Relaxed structures from a DFT study of S on W's site at the 1/2⟨111⟩ edge dislocation in W (Im-3m)

They can include metastable forms and reference structures, such as a clean host or a free molecule. Learned potentials proposed many of the starting structures, and made any amorphous part.

The defect in the dipole's cell (SW608), relaxed in PBEsol with the first 427 atoms held:
609
Lattice="39.8148 0 0 0.4843 31.2347 -2.5757 0 0 7.7272" pbc="T T T"
W 0.711 15.689 -1.291
W 3.355 15.82 -1.294
W 16.659 15.759 -1.286
W 6.01 15.929 -1.294
W 14.012 15.882 -1.284
W 8.679 15.984 -1.291
W 11.351 15.967 -1.287
W 27.293 19.743 -1.307
W 29.903 19.706 -1.28
W 32.508 19.807 -1.268
W 24.691 19.888 -1.308
W 22.074 20.048 -1.298
W 35.114 19.969 -1.275
W 37.748 20.111 -1.284
W 0.592 20.234 -1.29
W 19.429 20.182 -1.291
W 3.272 20.339 -1.292
W 16.762 20.297 -1.286
W 5.967 20.417 -1.292
W 11.377 20.444 -1.288
W 14.076 20.389 -1.286
W 8.672 20.455 -1.29
W 28.317 24.322 -1.302
W 25.301 24.433 -1.316
W 34.634 24.493 -1.264
W 22.467 24.559 -1.307
W 37.432 24.606 -1.277
W 0.388 24.712 -1.285
W 19.688 24.675 -1.297
W 3.152 24.807 -1.289
W 16.925 24.777 -1.291
W 5.909 24.88 -1.291
W 8.663 24.918 -1.29
W 11.415 24.911 -1.289
W 14.168 24.861 -1.289
W 28.538 28.661 -1.29
W 31.413 28.692 -1.287
W 25.661 28.755 -1.287
W 34.294 28.822 -1.287
W 22.781 28.905 -1.29
W 19.92 29.047 -1.291
W 37.164 28.962 -1.287
W 40.011 29.091 -1.287
W 3.028 29.21 -1.289
W 17.08 29.177 -1.29
W 5.849 29.31 -1.29
W 14.257 29.289 -1.29
W 8.653 29.368 -1.291
W 11.45 29.361 -1.29
W 31.744 24.36 -1.244
W 5.374 9.097 -0.057
W 7.901 9.272 -0.063
W 26.541 22.045 -0.076
W 0.574 0.068 -0.001
W 17.627 0.074 -0.002
W 3.426 0.197 -0.001
W 14.772 0.211 -0.003
W 6.273 0.311 -0.003
W 11.928 0.324 0
W 9.102 0.365 -0.002
W 37.372 4.295 -0.003
W 0.37 4.408 -0.006
W 3.21 4.536 -0.01
W 14.991 4.553 0.006
W 6.105 4.687 -0.01
W 12.079 4.715 -0.001
W 9.093 4.819 0
W 37.193 8.722 -0.002
W 39.901 8.827 -0.008
W 2.76 8.949 -0.023
W 10.375 9.293 0.041
W 37.052 13.234 0.002
W 39.701 13.363 0
W 2.523 13.502 -0.004
W 15.731 13.528 0.002
W 5.157 13.643 -0.005
W 7.801 13.742 -0.004
W 13.098 13.666 0.002
W 10.452 13.753 0
W 34.318 17.644 0.003
W 36.952 17.787 0.001
W 18.472 17.949 0.001
W 39.592 17.923 -0.003
W 2.43 18.047 -0.005
W 5.097 18.148 -0.005
W 15.82 18.071 0.002
W 7.779 18.21 -0.003
W 10.468 18.217 0
W 13.151 18.166 0.002
W 29.042 21.943 -0.008
W 23.981 22.227 -0.038
W 34.084 22.199 0.041
W 36.724 22.337 0.015
W 21.334 22.366 -0.014
W 18.644 22.481 -0.005
W 39.41 22.452 0.003
W 2.308 22.552 -0.002
W 5.031 22.632 -0.004
W 15.933 22.578 -0.001
W 7.758 22.681 -0.003
W 10.486 22.687 -0.001
W 13.212 22.651 0
W 27.516 26.477 0.012
W 30.499 26.459 -0.01
W 24.566 26.638 -0.007
W 33.462 26.607 0.008
W 21.699 26.785 -0.009
W 36.336 26.751 0.008
W 18.875 26.91 -0.005
W 39.164 26.873 0.003
W 2.158 26.983 0
W 16.072 27.02 -0.002
W 4.952 27.076 -0.002
W 7.733 27.134 -0.003
W 10.508 27.145 -0.002
W 13.285 27.104 -0.001
W 33.269 30.965 0
W 36.119 31.087 -0.002
W 38.972 31.217 -0.001
W 12.895 9.13 0.063
W 31.534 22.019 0.076
W 7.845 6.914 1.249
W 36.509 2.071 1.286
W 39.346 2.193 1.285
W 2.385 2.325 1.284
W 13.895 2.44 1.286
W 5.261 2.468 1.286
W 8.141 2.579 1.282
W 11.014 2.568 1.288
W 39.13 6.564 1.281
W 2.091 6.674 1.271
W 4.908 6.789 1.259
W 14.248 6.765 1.31
W 11.331 6.902 1.325
W 38.894 11.047 1.287
W 1.731 11.175 1.279
W 4.355 11.326 1.27
W 14.775 11.3 1.302
W 6.958 11.479 1.267
W 9.565 11.543 1.288
W 12.173 11.461 1.306
W 36.124 15.464 1.291
W 38.766 15.598 1.287
W 1.592 15.734 1.284
W 14.896 15.844 1.292
W 4.239 15.86 1.281
W 12.24 15.945 1.29
W 6.899 15.955 1.283
W 9.57 15.986 1.287
W 28.16 19.714 1.275
W 30.771 19.728 1.302
W 25.556 19.831 1.266
W 33.374 19.86 1.307
W 22.949 19.998 1.275
W 35.988 20.02 1.298
W 20.313 20.139 1.283
W 38.631 20.154 1.289
W 1.483 20.271 1.284
W 17.653 20.261 1.288
W 4.169 20.369 1.283
W 6.868 20.435 1.285
W 12.278 20.431 1.289
W 14.973 20.361 1.29
W 9.574 20.457 1.287
W 29.625 24.324 1.299
W 26.275 24.381 1.25
W 32.724 24.407 1.321
W 23.402 24.52 1.266
W 35.573 24.531 1.308
W 20.612 24.637 1.277
W 38.357 24.643 1.295
W 1.309 24.746 1.289
W 17.845 24.745 1.283
W 4.072 24.835 1.286
W 15.086 24.836 1.286
W 6.828 24.898 1.285
W 9.58 24.921 1.286
W 12.332 24.899 1.287
W 26.622 28.713 1.289
W 29.496 28.659 1.29
W 32.372 28.73 1.287
W 23.739 28.855 1.287
W 35.253 28.87 1.289
W 20.871 29.001 1.285
W 38.115 29.006 1.289
W 1.141 29.131 1.288
W 18.025 29.135 1.285
W 3.97 29.246 1.286
W 6.786 29.336 1.285
W 12.383 29.343 1.285
W 15.196 29.255 1.286
W 9.586 29.374 1.285
W 3.644 8.994 2.544
W 6.228 9.16 2.504
W 8.746 9.3 2.54
W 27.375 21.99 2.507
W 24.843 22.174 2.525
W 18.579 0.028 2.575
W 1.525 0.112 2.575
W 4.377 0.238 2.574
W 15.724 0.166 2.573
W 7.218 0.338 2.571
W 12.874 0.291 2.574
W 10.042 0.362 2.574
W 38.308 4.331 2.572
W 1.313 4.449 2.568
W 4.167 4.583 2.566
W 7.089 4.737 2.574
W 13.058 4.661 2.581
W 10.076 4.81 2.566
W 38.098 8.755 2.572
W 0.982 8.865 2.564
W 13.754 9.07 2.625
W 11.222 9.255 2.642
W 37.936 13.276 2.577
W 0.766 13.408 2.574
W 3.401 13.55 2.571
W 13.976 13.623 2.578
W 6.037 13.683 2.571
W 11.336 13.732 2.577
W 8.685 13.758 2.573
W 32.56 17.559 2.578
W 35.196 17.692 2.578
W 37.831 17.834 2.575
W 19.353 17.905 2.576
W 0.66 17.966 2.572
W 16.705 18.033 2.577
W 3.317 18.084 2.57
W 14.043 18.138 2.578
W 5.99 18.174 2.571
W 8.675 18.219 2.573
W 11.364 18.205 2.576
W 29.852 21.943 2.608
W 32.369 22.081 2.645
W 34.953 22.248 2.605
W 22.222 22.323 2.556
W 19.544 22.444 2.569
W 37.614 22.377 2.585
W 0.498 22.487 2.577
W 16.838 22.548 2.574
W 3.215 22.581 2.572
W 14.12 22.63 2.576
W 5.939 22.653 2.572
W 8.667 22.688 2.573
W 11.395 22.68 2.575
W 28.518 26.434 2.583
W 31.505 26.505 2.575
W 25.536 26.583 2.568
W 22.649 26.739 2.566
W 34.427 26.659 2.583
W 37.282 26.793 2.581
W 19.814 26.871 2.57
W 40.102 26.911 2.577
W 3.09 27.016 2.574
W 17.005 26.986 2.572
W 5.88 27.1 2.573
W 8.658 27.144 2.573
W 11.433 27.137 2.574
W 14.212 27.08 2.574
W 34.218 31.004 2.575
W 37.07 31.13 2.574
W 3.022 6.712 3.841
W 5.87 6.835 3.829
W 5.223 11.382 3.842
W 7.826 11.514 3.846
W 26.424 19.783 3.842
W 23.821 19.945 3.847
W 27.263 24.342 3.824
W 24.346 24.479 3.839
W 21.538 24.598 3.849
W 34.625 1.996 3.863
W 37.454 2.111 3.861
W 0.48 2.236 3.86
W 3.342 2.372 3.86
W 14.856 2.39 3.862
W 6.223 2.512 3.862
W 11.973 2.532 3.86
W 9.099 2.584 3.859
W 37.286 6.497 3.86
W 0.238 6.599 3.854
W 8.96 6.919 3.85
W 12.319 6.864 3.899
W 37.113 10.971 3.865
W 39.78 11.088 3.86
W 2.609 11.222 3.852
W 13.041 11.413 3.883
W 10.437 11.53 3.874
W 34.358 15.382 3.868
W 37.005 15.508 3.865
W 39.646 15.643 3.862
W 2.473 15.778 3.858
W 15.778 15.802 3.867
W 5.124 15.897 3.857
W 13.127 15.916 3.867
W 7.788 15.974 3.86
W 10.46 15.981 3.864
W 29.031 19.7 3.86
W 31.639 19.763 3.882
W 34.242 19.916 3.879
W 21.195 20.095 3.856
W 36.866 20.067 3.87
W 18.542 20.222 3.863
W 39.518 20.195 3.863
W 2.377 20.306 3.859
W 15.868 20.331 3.865
W 5.068 20.395 3.859
W 7.77 20.447 3.861
W 13.178 20.412 3.865
W 10.476 20.453 3.863
W 30.748 24.329 3.899
W 33.686 24.453 3.89
W 36.505 24.568 3.879
W 18.767 24.71 3.857
W 39.28 24.678 3.868
W 2.231 24.778 3.863
W 16.005 24.808 3.861
W 4.99 24.859 3.861
W 7.746 24.911 3.861
W 10.498 24.919 3.862
W 13.25 24.882 3.862
W 27.58 28.676 3.862
W 30.454 28.664 3.868
W 24.7 28.804 3.863
W 33.333 28.774 3.864
W 36.209 28.917 3.865
W 21.824 28.954 3.861
W 39.063 29.049 3.864
W 18.971 29.092 3.86
W 2.086 29.171 3.863
W 16.137 29.217 3.861
W 4.91 29.28 3.861
W 13.319 29.319 3.861
W 7.72 29.356 3.861
W 10.518 29.371 3.861
W 16.676 0.12 5.149
W 5.325 0.277 5.149
W 13.822 0.253 5.149
W 8.161 0.356 5.148
W 36.438 4.259 5.149
W 39.246 4.369 5.146
W 2.259 4.491 5.142
W 5.133 4.634 5.141
W 11.078 4.768 5.137
W 39.001 8.79 5.146
W 1.873 8.905 5.135
W 4.513 9.043 5.108
W 7.064 9.223 5.073
W 1.645 13.455 5.149
W 4.278 13.598 5.146
W 6.918 13.717 5.147
W 38.711 17.879 5.149
W 1.544 18.008 5.147
W 4.206 18.118 5.146
W 6.884 18.195 5.147
W 28.222 21.951 5.107
W 25.703 22.115 5.086
W 23.107 22.277 5.124
W 20.442 22.406 5.141
W 17.742 22.515 5.148
W 4.122 22.608 5.147
W 6.848 22.669 5.148
W 29.501 26.424 5.149
W 23.604 26.691 5.143
W 20.755 26.829 5.144
W 17.939 26.949 5.147
W 6.806 27.119 5.148
W 9.583 27.148 5.149
W 15.141 27.052 5.149
W 39.438 0.025 5.15
W 2.475 0.155 5.151
W 10.984 0.347 5.151
W 14.028 4.606 5.156
W 8.095 4.783 5.159
W 14.616 9.017 5.187
W 12.057 9.2 5.225
W 9.556 9.3 5.156
W 36.167 13.195 5.154
W 38.819 13.319 5.152
W 14.854 13.577 5.154
W 12.218 13.703 5.154
W 9.568 13.762 5.15
W 33.439 17.599 5.154
W 36.074 17.739 5.153
W 17.589 17.992 5.153
W 14.932 18.106 5.154
W 9.572 18.221 5.15
W 12.259 18.189 5.153
W 30.696 21.97 5.212
W 33.223 22.145 5.207
W 35.836 22.293 5.172
W 38.511 22.415 5.157
W 1.403 22.52 5.151
W 15.027 22.606 5.151
W 9.577 22.69 5.15
W 12.304 22.668 5.151
W 26.515 26.529 5.15
W 32.489 26.555 5.159
W 35.384 26.706 5.16
W 38.225 26.834 5.155
W 1.223 26.947 5.152
W 4.022 27.047 5.15
W 12.358 27.123 5.15
W 35.168 31.045 5.15
W 38.021 31.173 5.15
W 35.567 2.032 6.438
W 38.399 2.151 6.436
W 1.431 2.28 6.436
W 15.814 2.339 6.439
W 4.301 2.42 6.437
W 12.933 2.49 6.436
W 7.182 2.55 6.436
W 10.057 2.582 6.439
W 38.208 6.53 6.435
W 1.163 6.636 6.426
W 3.961 6.749 6.413
W 6.849 6.882 6.393
W 38.005 11.008 6.439
W 0.849 11.131 6.433
W 3.483 11.273 6.424
W 6.089 11.435 6.417
W 8.694 11.537 6.429
W 35.241 15.422 6.443
W 37.886 15.553 6.44
W 13.293 6.811 6.466
W 10.273 6.922 6.451
W 13.906 11.357 6.457
W 11.304 11.501 6.455
W 19.298 15.622 -1.287
W 26.239 4.113 0.006
W 29.01 4.095 0.001
W 31.787 4.124 0.001
W 23.463 4.21 -0.012
W 34.572 4.195 -0.001
W 20.662 4.301 0
W 17.843 4.417 0.004
W 23.573 8.642 -0.005
W 26.298 8.575 -0.017
W 29.008 8.553 -0.003
W 31.742 8.573 0.003
W 34.472 8.634 0.002
W 20.855 8.729 0.006
W 18.159 8.838 0.003
W 15.49 8.968 0.027
W 29.02 13.02 0.002
W 31.71 13.046 0.002
W 23.669 13.123 -0.012
W 26.339 13.061 0.004
W 34.389 13.123 0.003
W 21.01 13.246 -0.004
W 18.366 13.382 -0.002
W 26.379 17.54 -0.004
W 29.028 17.48 -0.001
W 31.679 17.525 0.003
W 23.743 17.666 -0.004
W 21.111 17.813 -0.002
W 27.61 30.897 -0.002
W 30.435 30.885 0.001
W 24.773 30.991 0
W 21.921 31.125 -0.001
W 25.273 1.929 1.287
W 28.077 1.872 1.289
W 30.874 1.887 1.289
W 22.459 2.03 1.288
W 33.684 1.962 1.288
W 19.624 2.154 1.288
W 16.771 2.29 1.288
W 28.106 6.312 1.293
W 30.849 6.332 1.29
W 22.591 6.442 1.285
W 25.343 6.37 1.283
W 33.604 6.384 1.289
W 19.83 6.535 1.291
W 36.364 6.465 1.286
W 17.059 6.647 1.3
W 25.414 10.825 1.286
W 28.125 10.8 1.292
W 30.825 10.795 1.29
W 33.527 10.846 1.291
W 22.727 10.91 1.283
W 36.218 10.936 1.29
W 20.053 11.021 1.286
W 17.402 11.149 1.292
W 25.468 15.323 1.283
W 28.136 15.262 1.287
W 30.807 15.268 1.29
W 33.472 15.345 1.292
W 22.818 15.441 1.284
W 20.177 15.576 1.286
W 17.539 15.713 1.289
W 27.222 8.562 2.511
W 27.159 4.108 2.58
W 29.936 4.099 2.579
W 32.713 4.144 2.577
W 24.389 4.167 2.571
W 35.504 4.226 2.575
W 21.596 4.26 2.571
W 18.781 4.373 2.578
W 15.948 4.506 2.583
W 24.48 8.613 2.597
W 29.93 8.555 2.574
W 32.653 8.59 2.58
W 21.768 8.697 2.576
W 35.381 8.661 2.576
W 19.056 8.801 2.58
W 16.377 8.921 2.592
W 27.228 13.031 2.58
W 29.918 13.021 2.58
W 24.556 13.103 2.569
W 32.604 13.066 2.579
W 21.894 13.211 2.567
W 35.279 13.158 2.579
W 19.244 13.34 2.573
W 16.609 13.478 2.577
W 27.261 17.509 2.572
W 29.912 17.485 2.577
W 24.621 17.62 2.572
W 21.989 17.764 2.572
W 28.553 30.881 2.575
W 31.377 30.904 2.578
W 25.72 30.954 2.575
W 22.871 31.078 2.577
W 20.017 31.217 2.575
W 26.208 1.903 3.866
W 29.007 1.871 3.863
W 31.809 1.907 3.863
W 23.4 1.99 3.864
W 20.57 2.11 3.864
W 17.725 2.244 3.865
W 29.006 6.329 3.869
W 31.764 6.346 3.866
W 23.475 6.383 3.864
W 26.254 6.363 3.868
W 34.523 6.408 3.863
W 20.742 6.496 3.862
W 17.987 6.611 3.874
W 15.193 6.724 3.884
W 26.301 10.788 3.872
W 29.011 10.778 3.869
W 31.722 10.806 3.867
W 23.59 10.912 3.863
W 34.425 10.873 3.866
W 20.935 10.99 3.857
W 18.283 11.101 3.868
W 15.648 11.247 3.875
W 26.354 15.295 3.862
W 29.024 15.253 3.862
W 31.697 15.287 3.866
W 23.7 15.401 3.859
W 21.056 15.531 3.861
W 18.419 15.668 3.864
S 25.605 8.562 4.801
W 28.086 4.096 5.149
W 22.518 4.217 5.148
W 22.675 8.667 5.138
W 28.125 13.027 5.149
W 25.442 13.069 5.15
W 22.771 13.184 5.145
W 20.124 13.295 5.148
W 28.144 17.49 5.148
W 25.499 17.576 5.148
W 22.866 17.716 5.148
W 26.666 30.919 5.15
W 30.861 4.109 5.152
W 25.31 4.151 5.152
W 33.643 4.167 5.151
W 19.721 4.334 5.153
W 16.896 4.46 5.158
W 28.079 8.554 5.156
W 30.827 8.561 5.154
W 33.563 8.61 5.153
W 36.286 8.69 5.152
W 19.974 8.763 5.153
W 17.264 8.878 5.164
W 30.815 13.031 5.153
W 33.498 13.093 5.154
W 17.485 13.43 5.152
W 30.795 17.499 5.153
W 20.233 17.859 5.151
W 29.493 30.877 5.152
W 32.322 30.931 5.152
W 23.823 31.034 5.152
W 20.968 31.17 5.151
W 27.144 1.882 6.44
W 29.941 1.876 6.439
W 32.745 1.933 6.439
W 24.339 1.96 6.439
W 21.518 2.07 6.443
W 18.676 2.198 6.442
W 29.934 6.326 6.441
W 24.437 6.388 6.428
W 32.684 6.364 6.439
W 35.444 6.435 6.438
W 21.682 6.475 6.439
W 18.914 6.571 6.445
W 29.922 10.785 6.441
W 32.626 10.822 6.441
W 21.844 10.94 6.435
W 24.523 10.86 6.433
W 35.323 10.903 6.442
W 19.173 11.06 6.439
W 16.523 11.195 6.448
W 27.245 15.276 6.437
W 29.916 15.257 6.439
W 32.585 15.312 6.443
W 24.584 15.359 6.435
W 21.939 15.482 6.438
W 27.191 6.307 6.474
W 16.129 6.686 6.456
W 27.221 10.821 6.47

The defect in the perfect supercell (SW215), relaxed in PBEsol with the first 32 atoms held:
216
Lattice="21.8559 0 0 10.9279 20.0759 3.8636 0 0 7.7272" pbc="T T T"
W 13.66 0 0
W 9.107 13.384 2.576
W 17.303 13.384 2.576
W 13.66 6.692 3.864
W 10.928 11.153 3.864
W 13.66 11.153 3.864
W 21.856 15.615 3.864
W 24.588 15.615 3.864
W 27.32 15.615 3.864
W 12.749 0 5.152
W 12.749 8.923 5.152
W 10.017 13.384 5.152
W 15.481 13.384 5.152
W 18.213 13.384 5.152
W 23.677 17.845 5.152
W 11.839 11.153 6.439
W 14.571 11.153 6.439
W 22.767 15.615 6.439
W 25.499 15.615 6.439
W 28.231 15.615 6.439
W 13.66 8.923 7.727
W 8.196 13.384 7.727
W 10.928 13.384 7.727
W 16.392 13.384 7.727
W 24.588 17.845 7.727
W 12.749 11.153 9.015
W 15.481 11.153 9.015
W 20.945 15.615 9.015
W 23.677 15.615 9.015
W 26.409 15.615 9.015
W 22.767 17.845 10.303
W 25.499 17.845 10.303
W 2.731 0.011 0.003
W 5.463 -0.001 0
W 8.196 0.001 0
W 10.928 0 0.001
W 16.392 0.001 0
W 19.125 0.003 0
W 1.829 2.229 1.284
W 4.562 2.206 1.323
W 7.287 2.232 1.289
W 10.015 2.233 1.288
W 12.751 2.231 1.288
W 15.483 2.232 1.288
W 18.221 2.233 1.288
W 20.958 2.241 1.286
W 4.557 6.717 1.322
W 7.287 6.689 1.29
W 10.015 6.689 1.288
W 12.751 6.691 1.288
W 15.482 6.692 1.288
W 18.22 6.691 1.288
W 20.955 6.685 1.288
W 0.918 0.017 2.567
W 6.372 0 2.579
W 9.105 0 2.577
W 11.838 0.001 2.576
W 14.572 0 2.576
W 17.306 0.003 2.575
W 20.04 0.007 2.575
W 3.649 4.462 2.562
W 6.364 4.462 2.572
W 9.102 4.46 2.578
W 11.838 4.461 2.575
W 14.571 4.462 2.577
W 17.308 4.461 2.571
W 20.036 4.462 2.582
W 22.768 4.464 2.578
W 6.372 8.922 2.577
W 9.105 8.922 2.576
W 11.838 8.922 2.576
W 14.571 8.923 2.576
W 17.305 8.921 2.575
W 20.038 8.918 2.574
W 22.773 8.906 2.566
W 25.501 8.93 2.583
W 11.838 13.384 2.576
W 14.57 13.383 2.576
W 20.035 13.385 2.575
W 22.767 13.383 2.576
W 25.498 13.385 2.575
W 28.231 13.383 2.576
W 2.73 2.24 3.865
W 5.473 2.218 3.87
W 8.197 2.232 3.866
W 10.929 2.232 3.864
W 13.66 2.231 3.864
W 16.393 2.232 3.864
W 19.125 2.233 3.864
W 21.856 2.235 3.863
W 5.472 6.704 3.869
W 8.195 6.69 3.866
W 10.928 6.691 3.864
W 16.392 6.691 3.863
W 19.124 6.692 3.863
W 21.855 6.689 3.863
W 24.586 6.683 3.864
W 24.585 11.149 3.864
W 8.194 11.152 3.865
W 16.392 11.153 3.863
W 19.125 11.154 3.864
W 21.857 11.153 3.865
W 27.319 11.154 3.865
W 10.928 15.616 3.865
W 13.66 15.616 3.865
W 16.391 15.615 3.864
W 19.123 15.615 3.865
W 30.053 15.616 3.864
W 10.923 20.068 3.863
W 1.826 0.003 5.15
W 20.95 0.002 5.148
W 4.575 4.46 5.088
W 7.289 4.46 5.149
W 20.95 8.922 5.145
W 23.682 8.92 5.147
W 4.551 0.004 5.159
W 7.285 0.001 5.156
W 10.017 0.001 5.151
W 15.483 0.001 5.152
W 18.215 0.001 5.15
W 10.015 4.462 5.155
W 12.751 4.461 5.152
W 15.483 4.462 5.151
W 18.217 4.463 5.152
W 20.956 4.462 5.154
W 23.682 4.461 5.175
W 7.284 8.92 5.155
W 10.016 8.921 5.152
W 15.483 8.922 5.151
W 18.214 8.924 5.15
W 26.406 8.918 5.158
W 7.285 13.384 5.151
W 12.749 13.384 5.152
W 20.946 13.383 5.151
W 23.679 13.385 5.152
W 26.409 13.382 5.15
W 10.02 17.848 5.156
W 12.75 17.85 5.153
W 15.481 17.845 5.153
W 18.213 17.848 5.152
W 20.945 17.846 5.152
W 26.41 17.846 5.152
W 29.142 17.847 5.153
W 6.366 2.24 6.446
W 9.104 2.231 6.441
W 11.838 2.231 6.44
W 14.571 2.231 6.439
W 17.304 2.236 6.442
W 20.028 2.228 6.435
W 22.735 2.205 6.441
W 3.632 2.252 6.447
W 6.362 6.683 6.445
W 9.102 6.691 6.44
W 11.838 6.691 6.44
W 14.571 6.693 6.439
W 17.305 6.689 6.442
W 20.026 6.699 6.435
W 22.734 6.721 6.443
W 25.486 6.673 6.448
W 6.373 11.152 6.438
W 9.107 11.153 6.439
W 17.303 11.153 6.44
W 20.034 11.153 6.439
W 22.767 11.153 6.44
W 25.495 11.15 6.442
W 9.106 15.615 6.44
W 11.839 15.615 6.441
W 14.569 15.614 6.441
W 17.302 15.615 6.44
W 20.035 15.615 6.44
W 14.573 20.069 6.448
S 2.949 4.451 7.396
W 5.439 4.458 7.734
W 8.187 4.461 7.729
W 10.927 4.461 7.727
W 13.661 4.461 7.727
W 16.393 4.462 7.728
W 19.147 4.462 7.726
W 21.864 4.466 7.716
W 5.463 8.924 7.725
W 8.194 8.921 7.727
W 10.927 8.921 7.727
W 16.392 8.922 7.728
W 19.124 8.923 7.727
W 21.85 8.932 7.724
W 24.587 8.912 7.729
W 13.66 13.384 7.728
W 19.125 13.383 7.727
W 21.857 13.384 7.728
W 24.588 13.383 7.728
W 27.32 13.384 7.726
W 10.93 17.849 7.73
W 13.66 17.849 7.728
W 16.392 17.844 7.729
W 19.123 17.846 7.729
W 21.857 17.846 7.728
W 27.321 17.847 7.727
W 30.053 17.847 7.727
W 23.683 6.692 9.011
W 23.677 11.15 9.015
W 7.284 11.153 9.014
W 10.016 11.152 9.016
W 18.213 11.153 9.016
W 20.948 11.151 9.018
W 26.408 11.154 9.015
W 10.018 15.617 9.015
W 12.749 15.614 9.016
W 15.481 15.616 9.016
W 18.213 15.615 9.017
W 29.141 15.614 9.016
W 11.84 17.846 10.305
W 14.568 17.848 10.306
W 17.301 17.848 10.305
W 20.035 17.845 10.303
W 28.231 17.846 10.303
W 30.962 17.845 10.304
